Relaxed structures from a DFT study of these cases:
- a 2-atom Sn cluster on α-cristobalite SiO2(101) with 4.9 single silanols per nm²
- a single Sn adatom on α-cristobalite SiO2(101) with 4.9 single silanols per nm²
- a 3-atom Sn cluster on α-cristobalite SiO2(101) with 4.9 single silanols per nm²
- a 4-atom Sn cluster on α-cristobalite SiO2(101) with 4.9 single silanols per nm²
- a 5-atom Sn cluster on α-cristobalite SiO2(101) with 4.9 single silanols per nm²
- a 6-atom Sn cluster on α-cristobalite SiO2(101) with 4.9 single silanols per nm²

They can include metastable forms and reference structures, such as a clean host or a free molecule. Learned potentials proposed many of the starting structures, and made any amorphous part.

A slab (H16O64Si32Sn4), relaxed in rev-vdW-DF2 with the first 40 atoms held:
116
Lattice="12.8567 0 0 -2.0524 12.6918 0 0 0 26.8" pbc="T T F"
H 7.08 2.814 2
H 3.353 5.987 2
H -0.375 9.16 2
H 8.755 12.333 2
H 1.73 0.184 2.474
H 10.859 3.357 2.474
H 7.132 6.53 2.474
H 3.405 9.703 2.474
O 5.86 1.102 3.332
O 2.133 4.275 3.332
O 11.262 7.448 3.332
O 7.535 10.621 3.332
Si 6.589 2.542 3.355
Si 2.862 5.715 3.355
Si -0.866 8.888 3.355
Si 8.264 12.061 3.355
Si 2.254 0.294 3.843
O 9.267 0.518 3.774
Si 11.383 3.467 3.843
O 5.539 3.691 3.774
Si 7.656 6.64 3.843
O 1.812 6.864 3.774
Si 3.929 9.813 3.843
O 10.941 10.037 3.774
O 0 2.816 3.898
O 9.129 5.989 3.898
O 5.402 9.162 3.898
O 1.675 12.335 3.898
Si 5.232 0.017 4.345
O 2.383 1.84 4.29
Si 1.505 3.19 4.345
O 11.512 5.013 4.29
Si 10.634 6.363 4.345
O 7.785 8.186 4.29
Si 6.907 9.536 4.345
O 4.058 11.359 4.29
O 7.806 2.578 4.414
O 4.078 5.75 4.414
O 0.351 8.923 4.414
O 9.48 12.096 4.414
Si 9.108 1.716 4.873
O 10.417 2.675 4.891
Si 5.378 4.891 4.879
O 6.691 5.846 4.891
Si 1.646 8.061 4.871
O 2.962 9.016 4.893
Si 10.776 11.234 4.866
O -0.765 12.189 4.891
O 1.539 3.835 5.835
O 10.652 7.011 5.834
O 6.981 10.164 5.838
O 5.266 0.625 5.858
O 8.916 1.142 6.385
O 5.173 4.356 6.405
O 1.396 7.493 6.374
O 10.521 10.648 6.356
O 0.123 2.107 7.245
O 5.52 8.455 7.231
Si 4.613 0.357 7.32
Si 0.876 3.551 7.285
O 9.245 5.291 7.26
Si 9.999 6.738 7.291
Si 6.319 9.877 7.282
O 1.76 11.633 7.294
O -0.181 4.734 7.634
O 5.264 11.084 7.582
O 3.601 1.576 7.673
O 8.946 7.919 7.657
Si 9.428 1.326 7.926
Si 1.916 7.645 7.91
Si 11.067 10.815 7.881
Si 5.667 4.527 7.955
O 3.4 6.997 8.034
O -0.326 10.123 7.997
O 10.905 0.696 8.146
O 7.149 3.9 8.153
O -1.6 12.379 8.285
Si 12.463 1.07 8.402
O 9.537 2.888 8.351
O 2.041 3.592 8.422
Si 8.7 4.28 8.425
O 5.776 6.085 8.429
O 11.176 6.777 8.414
Si 4.916 7.464 8.377
O 2.06 9.2 8.374
Si 1.183 10.574 8.396
O 5.779 0.346 8.469
O 7.441 9.906 8.454
Si 3.352 2.714 8.815
Si -0.395 5.861 8.795
Si 8.775 9.039 8.841
Si 5.079 12.186 8.758
O 8.382 0.516 8.883
O 4.636 3.707 8.913
O 0.912 6.827 8.896
O 10.033 10.069 8.881
O 5.038 8.359 9.754
O 1.284 11.335 9.841
O -0.178 1.762 9.874
O 8.875 4.996 9.89
H 5.016 10.346 10.061
H 0.734 1.714 10.225
O 2.962 2.016 10.247
H 9.787 5.011 10.246
O -0.786 5.142 10.216
O 4.91 11.324 10.173
H 8.456 7.392 10.333
O 8.623 8.351 10.303
H -0.428 4.251 10.379
H 3.419 1.189 10.484
H 4.743 8.008 10.625
H 1.395 10.778 10.643
Sn 2.573 9.061 12.406
Sn 3.916 11.7 12.387
Sn 4.032 6.878 13.444
Sn 5.368 9.393 13.432

A slab (H16O64Si32Sn5), relaxed in r2SCAN+rVV10 with the first 40 atoms held:
117
Lattice="12.8567 0 0 -2.0524 12.6918 0 0 0 26.8" pbc="T T F"
H 7.08 2.814 2
H 3.353 5.987 2
H -0.375 9.16 2
H 8.755 12.333 2
H 1.73 0.184 2.474
H 10.859 3.357 2.474
H 7.132 6.53 2.474
H 3.405 9.703 2.474
O 5.86 1.102 3.332
O 2.133 4.275 3.332
O 11.262 7.448 3.332
O 7.535 10.621 3.332
Si 6.589 2.542 3.355
Si 2.862 5.715 3.355
Si -0.866 8.888 3.355
Si 8.264 12.061 3.355
Si 2.254 0.294 3.843
O 9.267 0.518 3.774
Si 11.383 3.467 3.843
O 5.539 3.691 3.774
Si 7.656 6.64 3.843
O 1.812 6.864 3.774
Si 3.929 9.813 3.843
O 10.941 10.037 3.774
O 0 2.816 3.898
O 9.129 5.989 3.898
O 5.402 9.162 3.898
O 1.675 12.335 3.898
Si 5.232 0.017 4.345
O 2.383 1.84 4.29
Si 1.505 3.19 4.345
O 11.512 5.013 4.29
Si 10.634 6.363 4.345
O 7.785 8.186 4.29
Si 6.907 9.536 4.345
O 4.058 11.359 4.29
O 7.806 2.578 4.414
O 4.078 5.75 4.414
O 0.351 8.923 4.414
O 9.48 12.096 4.414
Si 9.107 1.722 4.851
O 10.409 2.676 4.864
Si 5.377 4.892 4.853
O 6.68 5.848 4.864
Si 1.648 8.063 4.852
O 2.953 9.018 4.866
Si 10.78 11.237 4.855
O -0.775 12.194 4.865
O 5.246 0.652 5.828
O 1.524 3.836 5.823
O 10.688 7.015 5.814
O 6.903 10.154 5.843
O 5.187 4.312 6.348
O 1.433 7.477 6.34
O 8.924 1.165 6.357
O 10.591 10.663 6.355
O 0.091 2.166 7.246
O 9.188 5.358 7.191
Si 9.989 6.765 7.235
Si 4.577 0.412 7.273
Si 0.86 3.592 7.268
O 5.442 8.545 7.324
Si 6.254 9.944 7.307
O 1.737 11.689 7.263
O 8.969 7.98 7.532
O 3.565 1.629 7.606
O -0.169 4.791 7.608
O 5.285 11.185 7.663
Si 9.408 1.401 7.885
Si 5.667 4.534 7.88
Si 1.924 7.679 7.87
Si 11.073 10.865 7.89
O 10.872 0.773 8.134
O 7.143 3.926 8.119
O 3.384 7.033 8.081
O -0.315 10.25 8.133
O 5.787 6.101 8.245
O 2.065 9.245 8.234
O 9.541 2.969 8.257
Si 8.682 4.332 8.346
O -1.675 12.429 8.271
O 5.735 0.435 8.4
Si 12.424 1.128 8.383
O 2.023 3.622 8.393
O 11.125 6.776 8.385
Si 4.908 7.451 8.403
O 7.434 9.927 8.423
Si 1.234 10.621 8.383
Si 3.344 2.759 8.748
Si -0.405 5.921 8.748
Si 8.766 9.06 8.72
O 8.344 0.655 8.842
O 4.623 3.746 8.833
O 0.865 6.917 8.831
O 10.02 10.072 8.834
Si 5.034 12.329 8.789
O -0.204 1.807 9.847
O 8.897 5.07 9.791
O 4.996 8.04 9.908
O 1.457 11.264 9.861
H 8.653 7.27 10.059
O 8.523 8.229 10.111
H 0.692 1.737 10.205
O 2.986 2.059 10.175
H 9.787 5.002 10.165
O -0.773 5.219 10.17
H 2.337 11.161 10.243
O 4.71 11.698 10.246
H 5.86 8.206 10.299
H 3.482 1.277 10.432
H -0.322 4.401 10.4
H 5.44 11.434 10.826
Sn 8.374 12.045 11.543
Sn 8.834 8.607 12.918
Sn 10.316 10.967 13.249
Sn 6.808 10.506 13.338
Sn 8.482 11.638 15.275

A slab (H16O64Si32Sn5), relaxed in r2SCAN+rVV10 with the first 40 atoms held:
117
Lattice="12.8567 0 0 -2.0524 12.6918 0 0 0 26.8" pbc="T T F"
H 7.08 2.814 2
H 3.353 5.987 2
H -0.375 9.16 2
H 8.755 12.333 2
H 1.73 0.184 2.474
H 10.859 3.357 2.474
H 7.132 6.53 2.474
H 3.405 9.703 2.474
O 5.86 1.102 3.332
O 2.133 4.275 3.332
O 11.262 7.448 3.332
O 7.535 10.621 3.332
Si 6.589 2.542 3.355
Si 2.862 5.715 3.355
Si -0.866 8.888 3.355
Si 8.264 12.061 3.355
Si 2.254 0.294 3.843
O 9.267 0.518 3.774
Si 11.383 3.467 3.843
O 5.539 3.691 3.774
Si 7.656 6.64 3.843
O 1.812 6.864 3.774
Si 3.929 9.813 3.843
O 10.941 10.037 3.774
O 0 2.816 3.898
O 9.129 5.989 3.898
O 5.402 9.162 3.898
O 1.675 12.335 3.898
Si 5.232 0.017 4.345
O 2.383 1.84 4.29
Si 1.505 3.19 4.345
O 11.512 5.013 4.29
Si 10.634 6.363 4.345
O 7.785 8.186 4.29
Si 6.907 9.536 4.345
O 4.058 11.359 4.29
O 7.806 2.578 4.414
O 4.078 5.75 4.414
O 0.351 8.923 4.414
O 9.48 12.096 4.414
Si 1.646 8.066 4.85
Si 10.777 11.24 4.848
Si 9.106 1.72 4.853
O 10.409 2.675 4.864
Si 5.375 4.892 4.857
O 6.681 5.845 4.866
O 2.955 9.014 4.869
O -0.772 12.189 4.866
O 5.274 0.636 5.835
O 1.571 3.833 5.819
O 10.655 6.989 5.835
O 6.938 10.149 5.838
O 1.402 7.505 6.348
O 10.551 10.677 6.342
O 8.925 1.148 6.351
O 5.161 4.34 6.362
O 0.139 2.103 7.178
Si 0.9 3.529 7.245
O 9.205 5.318 7.248
Si 4.655 0.359 7.297
Si 10.004 6.724 7.286
O 5.527 8.469 7.281
Si 6.312 9.89 7.301
O 1.829 11.624 7.26
O 3.609 1.545 7.639
O -0.152 4.709 7.571
O 5.291 11.089 7.65
O 9.011 7.935 7.664
Si 9.422 1.351 7.881
Si 5.651 4.505 7.898
Si 1.916 7.653 7.871
Si 11.091 10.86 7.855
O 3.39 7.018 8.012
O -0.299 10.2 7.987
O 10.904 0.744 8.092
O 7.126 3.884 8.079
Si 12.451 1.101 8.339
O 9.53 2.916 8.272
O 5.748 6.058 8.347
O -1.619 12.415 8.274
O 5.815 0.38 8.418
O 2.042 3.543 8.389
Si 8.66 4.274 8.37
O 11.178 6.684 8.405
Si 4.911 7.441 8.367
O 2.024 9.192 8.355
O 7.477 9.891 8.419
Si 1.223 10.6 8.356
Si -0.367 5.807 8.736
O 8.394 0.562 8.836
Si 3.364 2.682 8.766
O 4.623 3.692 8.847
O 0.909 6.811 8.834
Si 8.821 9.076 8.807
O 10.074 10.094 8.843
Si 5.094 12.222 8.8
O -0.192 1.847 9.78
O 8.776 4.951 9.844
O 5.033 8.212 9.799
O 1.368 11.373 9.779
H -0.487 4.069 10.134
H 0.698 1.78 10.153
O 3.007 1.973 10.188
O -0.606 5.031 10.152
H 9.656 5.051 10.223
O 4.913 11.534 10.25
H 3.395 1.103 10.342
O 8.736 8.429 10.287
H 5.01 10.577 10.293
H 8.17 7.662 10.409
H 4.471 7.899 10.524
H 1.299 10.836 10.585
Sn 2.38 6.047 11.597
Sn -0.624 8.702 11.577
Sn 2.339 8.556 12.73
Sn 0.053 6.528 13.237
Sn 0.584 10.497 13.498

A slab (H16O64Si32Sn5), relaxed in r2SCAN+rVV10 with the first 40 atoms held:
117
Lattice="12.8567 0 0 -2.0524 12.6918 0 0 0 26.8" pbc="T T F"
H 7.08 2.814 2
H 3.353 5.987 2
H -0.375 9.16 2
H 8.755 12.333 2
H 1.73 0.184 2.474
H 10.859 3.357 2.474
H 7.132 6.53 2.474
H 3.405 9.703 2.474
O 5.86 1.102 3.332
O 2.133 4.275 3.332
O 11.262 7.448 3.332
O 7.535 10.621 3.332
Si 6.589 2.542 3.355
Si 2.862 5.715 3.355
Si -0.866 8.888 3.355
Si 8.264 12.061 3.355
Si 2.254 0.294 3.843
O 9.267 0.518 3.774
Si 11.383 3.467 3.843
O 5.539 3.691 3.774
Si 7.656 6.64 3.843
O 1.812 6.864 3.774
Si 3.929 9.813 3.843
O 10.941 10.037 3.774
O 0 2.816 3.898
O 9.129 5.989 3.898
O 5.402 9.162 3.898
O 1.675 12.335 3.898
Si 5.232 0.017 4.345
O 2.383 1.84 4.29
Si 1.505 3.19 4.345
O 11.512 5.013 4.29
Si 10.634 6.363 4.345
O 7.785 8.186 4.29
Si 6.907 9.536 4.345
O 4.058 11.359 4.29
O 7.806 2.578 4.414
O 4.078 5.75 4.414
O 0.351 8.923 4.414
O 9.48 12.096 4.414
Si 9.104 1.717 4.852
O 10.406 2.675 4.865
Si 5.378 4.891 4.853
O 6.68 5.848 4.865
Si 1.654 8.067 4.851
O 2.954 9.024 4.865
Si 10.78 11.238 4.852
O -0.775 12.195 4.864
O 5.26 0.675 5.816
O 1.511 3.829 5.828
O 10.624 7.009 5.825
O 6.926 10.185 5.821
O 8.911 1.122 6.34
O 5.183 4.313 6.349
O 10.602 10.647 6.345
O 1.488 7.493 6.355
O 1.732 11.723 7.217
Si 4.578 0.444 7.254
O 0.042 2.218 7.294
Si 0.849 3.618 7.282
O 9.188 5.38 7.302
Si 9.968 6.797 7.282
O 5.479 8.536 7.255
Si 6.257 9.957 7.266
O 3.567 1.657 7.584
O -0.143 4.853 7.608
O 8.97 8.015 7.636
O 5.236 11.164 7.595
Si 9.397 1.347 7.87
Si 5.673 4.524 7.88
Si 1.973 7.736 7.881
Si 11.086 10.894 7.872
O 10.86 0.717 8.115
O 7.138 3.899 8.115
O -0.304 10.275 8.137
O 9.53 2.919 8.203
O 5.802 6.094 8.239
O 3.433 7.119 8.178
O 2.085 9.307 8.232
O -1.642 12.466 8.198
O 5.733 0.455 8.388
Si 12.397 1.124 8.389
O 2.022 3.639 8.398
Si 8.681 4.28 8.389
O 11.16 6.837 8.379
Si 4.992 7.479 8.39
O 7.417 9.993 8.393
Si 1.24 10.678 8.36
Si 3.34 2.766 8.747
Si -0.375 5.987 8.737
Si 5.007 12.291 8.741
O 8.334 0.589 8.829
O 4.615 3.76 8.837
O 0.919 6.958 8.84
Si 8.749 9.158 8.77
O 10.033 10.138 8.841
O 1.479 11.373 9.816
O 12.569 1.714 9.887
O 8.87 4.869 9.889
O 5.251 8.138 9.858
H 0.612 1.805 10.225
O 3.003 2.03 10.158
O -0.741 5.332 10.187
H 6.152 8.062 10.204
O 8.386 8.512 10.216
H 2.381 11.309 10.164
O 4.646 11.581 10.162
H 3.376 1.154 10.307
H 9.759 4.827 10.261
H 5.126 10.784 10.406
H -0.013 4.984 10.727
H 9.06 8.028 10.71
Sn 2.813 5.638 11.639
Sn 1.211 8.533 11.938
Sn 11.539 7.435 12.305
Sn 3.59 7.918 13.193
Sn 0.766 5.998 13.563

A slab (H16O64Si32Sn5), relaxed in r2SCAN+rVV10 with the first 40 atoms held:
117
Lattice="12.8567 0 0 -2.0524 12.6918 0 0 0 26.8" pbc="T T F"
H 7.08 2.814 2
H 3.353 5.987 2
H -0.375 9.16 2
H 8.755 12.333 2
H 1.73 0.184 2.474
H 10.859 3.357 2.474
H 7.132 6.53 2.474
H 3.405 9.703 2.474
O 5.86 1.102 3.332
O 2.133 4.275 3.332
O 11.262 7.448 3.332
O 7.535 10.621 3.332
Si 6.589 2.542 3.355
Si 2.862 5.715 3.355
Si -0.866 8.888 3.355
Si 8.264 12.061 3.355
Si 2.254 0.294 3.843
O 9.267 0.518 3.774
Si 11.383 3.467 3.843
O 5.539 3.691 3.774
Si 7.656 6.64 3.843
O 1.812 6.864 3.774
Si 3.929 9.813 3.843
O 10.941 10.037 3.774
O 0 2.816 3.898
O 9.129 5.989 3.898
O 5.402 9.162 3.898
O 1.675 12.335 3.898
Si 5.232 0.017 4.345
O 2.383 1.84 4.29
Si 1.505 3.19 4.345
O 11.512 5.013 4.29
Si 10.634 6.363 4.345
O 7.785 8.186 4.29
Si 6.907 9.536 4.345
O 4.058 11.359 4.29
O 7.806 2.578 4.414
O 4.078 5.75 4.414
O 0.351 8.923 4.414
O 9.48 12.096 4.414
Si 5.374 4.893 4.848
Si 9.106 1.72 4.852
O 10.408 2.675 4.867
O 6.682 5.842 4.867
Si 1.652 8.065 4.851
O 2.953 9.023 4.863
Si 10.778 11.237 4.853
O -0.774 12.191 4.865
O 5.248 0.643 5.836
O 1.522 3.836 5.821
O 10.671 6.983 5.835
O 6.953 10.179 5.822
O 5.139 4.323 6.341
O 1.48 7.48 6.346
O 10.564 10.666 6.348
O 8.912 1.156 6.356
O 5.529 8.472 7.211
Si 4.602 0.401 7.295
O 0.115 2.148 7.252
Si 0.876 3.58 7.274
O 9.241 5.326 7.28
Si 10.041 6.736 7.297
Si 6.294 9.897 7.26
O 1.749 11.689 7.281
O -0.153 4.77 7.633
O 9.018 7.944 7.626
O 5.255 11.087 7.601
O 3.614 1.62 7.664
Si 9.411 1.342 7.885
Si 5.676 4.508 7.854
Si 1.974 7.695 7.874
Si 11.074 10.853 7.875
O 7.139 3.844 7.993
O 10.887 0.738 8.102
O 3.45 7.082 8.107
O -0.316 10.211 8.055
O 2.096 9.263 8.239
O 9.499 2.895 8.322
O 5.831 6.064 8.261
O -1.649 12.415 8.267
O 5.784 0.388 8.408
Si 12.434 1.105 8.376
O 2.055 3.61 8.377
Si 8.654 4.274 8.358
O 11.198 6.747 8.422
Si 4.997 7.445 8.356
O 7.445 9.921 8.395
Si 1.213 10.609 8.371
Si 5.053 12.215 8.74
O 8.38 0.516 8.829
Si 3.367 2.767 8.783
Si -0.321 5.901 8.791
O 0.929 6.926 8.828
Si 8.774 9.07 8.763
O 10.034 10.079 8.844
O 4.659 3.745 8.855
O -0.254 1.784 9.847
O 8.785 5.025 9.797
O 5.222 8.152 9.811
O 1.321 11.23 9.867
H 0.638 1.789 10.219
O 2.991 2.137 10.23
H 6.12 8.088 10.166
O 8.422 8.36 10.185
O 4.785 11.481 10.177
H -0.675 4.286 10.29
O -0.446 5.22 10.251
H 5.048 10.555 10.253
H 2.18 11.209 10.299
H 8.866 7.526 10.377
H 8.558 4.499 10.578
H 3.645 1.602 10.698
Sn 6.417 2.883 11.844
Sn 9.018 1.766 11.901
Sn 5.731 0.242 12.517
Sn 7.884 0.717 14.249
Sn 6.758 3.264 14.604

A slab (H16O64Si32Sn5), relaxed in r2SCAN+rVV10 with the first 40 atoms held:
117
Lattice="12.8567 0 0 -2.0524 12.6918 0 0 0 26.8" pbc="T T F"
H 7.08 2.814 2
H 3.353 5.987 2
H -0.375 9.16 2
H 8.755 12.333 2
H 1.73 0.184 2.474
H 10.859 3.357 2.474
H 7.132 6.53 2.474
H 3.405 9.703 2.474
O 5.86 1.102 3.332
O 2.133 4.275 3.332
O 11.262 7.448 3.332
O 7.535 10.621 3.332
Si 6.589 2.542 3.355
Si 2.862 5.715 3.355
Si -0.866 8.888 3.355
Si 8.264 12.061 3.355
Si 2.254 0.294 3.843
O 9.267 0.518 3.774
Si 11.383 3.467 3.843
O 5.539 3.691 3.774
Si 7.656 6.64 3.843
O 1.812 6.864 3.774
Si 3.929 9.813 3.843
O 10.941 10.037 3.774
O 0 2.816 3.898
O 9.129 5.989 3.898
O 5.402 9.162 3.898
O 1.675 12.335 3.898
Si 5.232 0.017 4.345
O 2.383 1.84 4.29
Si 1.505 3.19 4.345
O 11.512 5.013 4.29
Si 10.634 6.363 4.345
O 7.785 8.186 4.29
Si 6.907 9.536 4.345
O 4.058 11.359 4.29
O 7.806 2.578 4.414
O 4.078 5.75 4.414
O 0.351 8.923 4.414
O 9.48 12.096 4.414
Si 1.647 8.066 4.849
Si 9.104 1.718 4.854
O 10.408 2.673 4.865
Si 5.377 4.894 4.855
O 6.681 5.846 4.866
O 2.955 9.015 4.867
Si 10.781 11.239 4.852
O -0.773 12.195 4.864
O 5.269 0.654 5.825
O 1.54 3.828 5.826
O 10.64 6.998 5.829
O 6.94 10.152 5.835
O 1.411 7.495 6.341
O 8.907 1.143 6.351
O 5.173 4.342 6.361
O 10.602 10.672 6.352
O 0.07 2.149 7.209
O 1.801 11.628 7.219
Si 4.61 0.368 7.264
Si 0.864 3.559 7.261
O 9.21 5.327 7.261
Si 9.989 6.749 7.282
O 5.5 8.477 7.259
Si 6.294 9.893 7.288
O 3.562 1.551 7.603
O -0.153 4.761 7.607
O 8.976 7.952 7.644
O 5.269 11.1 7.615
Si 9.389 1.339 7.886
Si 5.647 4.508 7.901
Si 1.921 7.664 7.865
Si 11.089 10.883 7.883
O 3.39 7.016 8.022
O 10.866 0.73 8.108
O 7.125 3.904 8.113
O -0.295 10.266 8.116
O 9.501 2.902 8.274
O 2.063 9.217 8.289
O -1.645 12.449 8.267
O 5.764 0.396 8.396
Si 12.407 1.12 8.355
O 2.02 3.547 8.396
Si 8.668 4.282 8.383
O 5.739 6.06 8.358
O 11.167 6.754 8.389
Si 4.909 7.449 8.362
O 7.445 9.906 8.419
Si 1.255 10.613 8.367
Si 3.341 2.68 8.742
O 8.351 0.542 8.837
O 4.61 3.676 8.826
Si -0.383 5.881 8.754
O 0.894 6.874 8.834
Si 8.795 9.086 8.798
O 10.038 10.117 8.831
Si 5.036 12.226 8.757
O -0.249 1.833 9.812
O 5.067 8.246 9.772
O 1.479 11.326 9.82
O 8.822 4.95 9.857
H 0.633 1.748 10.196
O 3.022 1.94 10.165
H 9.718 5.057 10.202
O -0.706 5.162 10.178
H 2.373 11.256 10.181
O 4.698 11.504 10.177
H 3.325 1.027 10.251
H -0.412 4.25 10.288
O 8.704 8.433 10.272
H 5.089 10.634 10.321
H 8.216 7.611 10.377
H 4.853 7.785 10.601
Sn 2.384 6.54 12.005
Sn 5.911 5.268 12.064
Sn 3.465 4.031 12.616
Sn 4.65 7.349 13.499
Sn 3.853 5.235 15.132

A slab (H16O64Si32Sn5), relaxed in PBEsol with the first 40 atoms held:
117
Lattice="12.8567 0 0 -2.0524 12.6918 0 0 0 26.8" pbc="T T F"
H 7.08 2.814 2
H 3.353 5.987 2
H -0.375 9.16 2
H 8.755 12.333 2
H 1.73 0.184 2.474
H 10.859 3.357 2.474
H 7.132 6.53 2.474
H 3.405 9.703 2.474
O 5.86 1.102 3.332
O 2.133 4.275 3.332
O 11.262 7.448 3.332
O 7.535 10.621 3.332
Si 6.589 2.542 3.355
Si 2.862 5.715 3.355
Si -0.866 8.888 3.355
Si 8.264 12.061 3.355
Si 2.254 0.294 3.843
O 9.267 0.518 3.774
Si 11.383 3.467 3.843
O 5.539 3.691 3.774
Si 7.656 6.64 3.843
O 1.812 6.864 3.774
Si 3.929 9.813 3.843
O 10.941 10.037 3.774
O 0 2.816 3.898
O 9.129 5.989 3.898
O 5.402 9.162 3.898
O 1.675 12.335 3.898
Si 5.232 0.017 4.345
O 2.383 1.84 4.29
Si 1.505 3.19 4.345
O 11.512 5.013 4.29
Si 10.634 6.363 4.345
O 7.785 8.186 4.29
Si 6.907 9.536 4.345
O 4.058 11.359 4.29
O 7.806 2.578 4.414
O 4.078 5.75 4.414
O 0.351 8.923 4.414
O 9.48 12.096 4.414
Si 9.109 1.719 4.867
O 10.415 2.677 4.879
Si 5.377 4.891 4.874
O 6.688 5.844 4.88
Si 1.648 8.066 4.864
O 2.962 9.014 4.884
Si 10.78 11.241 4.861
O -0.764 12.189 4.881
O 1.576 3.835 5.825
O 10.656 6.978 5.848
O 5.28 0.618 5.85
O 6.946 10.13 5.852
O 8.929 1.159 6.379
O 5.163 4.363 6.398
O 1.39 7.526 6.377
O 10.544 10.701 6.371
O 0.128 2.096 7.181
Si 4.657 0.345 7.318
Si 0.893 3.528 7.251
O 9.178 5.314 7.27
Si 9.996 6.718 7.303
O 5.511 8.457 7.318
Si 6.309 9.878 7.318
O 1.816 11.612 7.301
O 3.61 1.544 7.638
O -0.165 4.714 7.565
O 5.288 11.094 7.637
O 9.006 7.944 7.669
Si 9.407 1.362 7.924
Si 1.887 7.662 7.916
Si 11.07 10.882 7.898
Si 5.625 4.521 7.954
O -0.322 10.209 8.041
O 3.364 7.021 8.058
O 10.896 0.766 8.163
O 7.103 3.902 8.163
O 9.507 2.927 8.336
O -1.631 12.435 8.345
Si 12.448 1.134 8.387
O 2.034 3.552 8.405
Si 8.646 4.296 8.431
O 5.713 6.069 8.443
O 11.158 6.677 8.444
Si 4.879 7.461 8.434
O 1.994 9.195 8.44
Si 1.199 10.614 8.424
O 5.809 0.37 8.456
O 7.461 9.888 8.458
Si 3.343 2.663 8.785
Si -0.386 5.784 8.765
Si 8.813 9.066 8.838
Si 5.092 12.197 8.825
O 8.384 0.555 8.878
O 4.601 3.681 8.9
O 0.885 6.804 8.881
O 10.051 10.111 8.888
O -0.158 1.925 9.811
O 1.336 11.411 9.845
O 8.8 4.992 9.9
O 4.978 8.27 9.855
H 0.77 1.873 10.133
H -0.504 4 10.118
O 2.944 1.917 10.189
O -0.64 4.975 10.167
H 9.712 5.087 10.233
H 5.001 10.492 10.247
H 3.252 0.991 10.27
O 8.739 8.404 10.319
O 4.921 11.466 10.261
H 8.248 7.571 10.409
H 4.389 7.954 10.578
H 1.269 10.869 10.664
Sn 2.361 6.105 11.633
Sn -0.607 8.758 11.688
Sn 2.352 8.582 12.836
Sn 0.061 6.561 13.318
Sn 0.612 10.528 13.623

A slab (H16O64Si32Sn5), relaxed in rev-vdW-DF2 with the first 40 atoms held:
117
Lattice="12.8567 0 0 -2.0524 12.6918 0 0 0 26.8" pbc="T T F"
H 7.08 2.814 2
H 3.353 5.987 2
H -0.375 9.16 2
H 8.755 12.333 2
H 1.73 0.184 2.474
H 10.859 3.357 2.474
H 7.132 6.53 2.474
H 3.405 9.703 2.474
O 5.86 1.102 3.332
O 2.133 4.275 3.332
O 11.262 7.448 3.332
O 7.535 10.621 3.332
Si 6.589 2.542 3.355
Si 2.862 5.715 3.355
Si -0.866 8.888 3.355
Si 8.264 12.061 3.355
Si 2.254 0.294 3.843
O 9.267 0.518 3.774
Si 11.383 3.467 3.843
O 5.539 3.691 3.774
Si 7.656 6.64 3.843
O 1.812 6.864 3.774
Si 3.929 9.813 3.843
O 10.941 10.037 3.774
O 0 2.816 3.898
O 9.129 5.989 3.898
O 5.402 9.162 3.898
O 1.675 12.335 3.898
Si 5.232 0.017 4.345
O 2.383 1.84 4.29
Si 1.505 3.19 4.345
O 11.512 5.013 4.29
Si 10.634 6.363 4.345
O 7.785 8.186 4.29
Si 6.907 9.536 4.345
O 4.058 11.359 4.29
O 7.806 2.578 4.414
O 4.078 5.75 4.414
O 0.351 8.923 4.414
O 9.48 12.096 4.414
Si 9.107 1.716 4.872
O 10.417 2.676 4.889
Si 5.376 4.888 4.877
O 6.689 5.845 4.891
Si 1.647 8.062 4.869
O 2.963 9.014 4.895
Si 10.778 11.237 4.867
O -0.764 12.189 4.891
O 5.278 0.637 5.847
O 1.572 3.84 5.828
O 10.654 6.995 5.846
O 6.942 10.152 5.849
O 8.916 1.136 6.378
O 5.153 4.331 6.391
O 1.388 7.496 6.374
O 10.538 10.67 6.369
O 0.144 2.087 7.197
Si 4.653 0.356 7.317
Si 0.895 3.531 7.261
O 9.207 5.304 7.274
Si 9.998 6.727 7.305
O 5.533 8.452 7.308
Si 6.309 9.89 7.319
O 1.835 11.606 7.289
O 3.588 1.542 7.65
O -0.178 4.707 7.582
O 8.984 7.936 7.68
O 5.268 11.088 7.662
Si 9.428 1.33 7.916
Si 5.656 4.487 7.937
Si 1.918 7.63 7.905
Si 11.097 10.841 7.889
O 3.397 6.974 8.027
O -0.293 10.156 8.005
O 10.914 0.702 8.118
O 7.135 3.844 8.11
O 9.562 2.901 8.318
O -1.586 12.401 8.321
Si 12.463 1.087 8.376
O 2.039 3.567 8.419
Si 8.672 4.258 8.413
O 5.776 6.044 8.403
O 11.175 6.711 8.437
Si 4.914 7.425 8.407
O 2.051 9.172 8.408
Si 1.228 10.58 8.397
O 5.81 0.397 8.456
O 7.47 9.914 8.457
Si 3.349 2.672 8.799
Si -0.384 5.797 8.772
Si 8.808 9.069 8.848
Si 5.083 12.211 8.839
O 8.399 0.546 8.888
O 4.626 3.672 8.903
O 0.912 6.789 8.887
O 10.078 10.082 8.896
O -0.192 1.848 9.825
O 5.011 8.21 9.847
O 1.348 11.366 9.829
O 8.778 4.938 9.899
H 0.714 1.79 10.193
O 2.964 1.945 10.221
H -0.527 4.034 10.16
O -0.655 5.005 10.187
H 9.671 5.026 10.278
O 8.715 8.413 10.335
H 4.99 10.537 10.317
O 4.89 11.506 10.291
H 3.323 1.046 10.35
H 8.159 7.624 10.442
H 4.434 7.883 10.571
H 1.263 10.827 10.646
Sn 2.412 5.999 11.699
Sn -0.605 8.715 11.716
Sn 2.399 8.529 12.859
Sn 0.065 6.493 13.367
Sn 0.667 10.535 13.621
